Relaxed point defects in MgTi4C2S (P-6m2)

Each is one defect in a periodic cell, named by the atoms that it adds and removes. Nearby atoms may have rearranged, and its site needn't be the most stable one. Unless it was free, the lattice is the bulk crystal's, which may come from another functional.

One interstitial O atom (C6Mg3OS3Ti12), relaxed in r2SCAN with the lattice free:
25
Lattice="-4.7289 -2.7303 0 4.7289 -2.7303 -0.0001 0.0001 0 13.2658" pbc="T T T"
O 1.576 -2.771 1.614
Ti 0.107 -3.619 2.679
Ti 3.045 -3.619 2.679
Ti 1.576 -1.075 2.679
C -3.153 -1.868 3.802
C -0.006 -1.857 3.802
C 3.159 -1.857 3.801
Ti -1.576 -2.771 4.924
Ti 0 -0.041 4.924
Ti 1.576 -2.771 5.008
S -0.007 -3.685 6.654
S -1.569 -0.955 6.654
S 1.576 -0.943 6.654
Ti -1.576 -2.771 8.36
Ti 1.576 -2.771 8.36
Ti 0 -0.041 8.36
C -3.153 -1.854 9.512
C 0.006 -1.865 9.512
C 3.146 -1.865 9.512
Ti -0.02 -3.692 10.589
Ti -1.557 -0.962 10.589
Ti 1.576 -0.928 10.589
Mg 1.576 -2.771 12.962
Mg -1.576 -2.771 13.204
Mg 0 -0.041 13.204
